Relaxed crystal structures

Ti5C2S (P63/mmc), relaxed in r2SCAN:
{"group": "P6_3/mmc", "cell": {"a": 3.124, "c": 25.594}, "sites": [["Ti", "2a", 0, 0, 0], ["Ti", "4f", "1/3", "2/3", 0.0943], ["Ti", "4f", "1/3", "2/3", 0.6833], ["C", "4e", 0, 0, 0.1384], ["S", "2c", "1/3", "2/3", 0.25]]}

Ti5C2S (Cmcm), relaxed in r2SCAN:
{"group": "Cmcm", "cell": {"a": 3.159, "b": 10.318, "c": 12.784}, "sites": [["Ti", "4c", 0, 0.2255, 0.25], ["Ti", "8f", 0, 0.3411, 0.5606], ["Ti", "8f", 0, 0.0755, 0.6279], ["C", "8f", 0, 0.2926, 0.0967], ["S", "4c", 0, 0.5461, 0.25]]}

Ti5C2S (Pmmn), relaxed in r2SCAN:
{"group": "Pmmn", "origin": 2, "cell": {"a": 3.113, "b": 26.329, "c": 5.323}, "sites": [["Ti", "4e", 0.25, -0.0001, 0.269], ["Ti", "4e", 0.75, 0.0946, 0.0832], ["Ti", "4e", 0.25, 0.0938, 0.5429], ["Ti", "4e", 0.75, 0.1862, 0.3767], ["Ti", "4e", 0.25, 0.1864, 0.8891], ["C", "4e", 0.75, 0.0469, 0.4071], ["C", "4e", 0.25, 0.1408, 0.2178], ["S", "2b", 0.75, 0.25, 0.0471], ["S", "2a", 0.25, 0.25, 0.5539]]}

Ti5C2S (P63mc), relaxed in r2SCAN:
{"group": "P6_3mc", "cell": {"a": 3.117, "c": 25.65}, "sites": [["Ti", "2a", 0, 0, 0], ["Ti", "2b", "1/3", "2/3", 0.0987], ["Ti", "2b", "1/3", "2/3", 0.6873], ["Ti", "2b", "1/3", "2/3", 0.412], ["Ti", "2b", "1/3", "2/3", 0.8186], ["C", "2a", 0, 0, 0.1424], ["C", "2b", "1/3", "2/3", 0.9564], ["S", "2b", "1/3", "2/3", 0.2553]]}

Ti5C2S (C2/m), relaxed in r2SCAN:
{"group": "C2/m", "cell": {"a": 10.272, "b": 3.156, "c": 12.969, "beta": 97.36}, "sites": [["Ti", "4i", 0.3727, 0, 0.0351], ["Ti", "4i", 0.0759, 0, 0.1557], ["Ti", "4i", 0.8238, 0, 0.2275], ["Ti", "4i", 0.5394, 0, 0.3463], ["Ti", "4i", 0.8618, 0, 0.4634], ["C", "2a", 0, 0, 0], ["C", "4i", 0.4488, 0, 0.1921], ["C", "2d", 0, 0.5, 0.5], ["S", "4i", 0.2182, 0, 0.3444]]}

Ti5C2S (P21/c), relaxed in r2SCAN:
{"group": "P2_1/c", "cell": {"a": 5.349, "b": 13.069, "c": 6.265, "beta": 106.64}, "sites": [["Ti", "4e", 0.4067, 0.2476, 0.1044], ["Ti", "4e", 0.2548, 0.0567, 0.3054], ["Ti", "4e", 0.2701, 0.0476, 0.8263], ["Ti", "4e", 0.8097, 0.1384, 0.9657], ["Ti", "4e", 0.808, 0.1355, 0.4504], ["C", "4e", 0.5423, 0.0984, 0.1395], ["C", "2a", 0, 0, 0], ["C", "2c", 0, 0, 0.5], ["S", "4e", 0.0488, 0.2495, 0.2667]]}
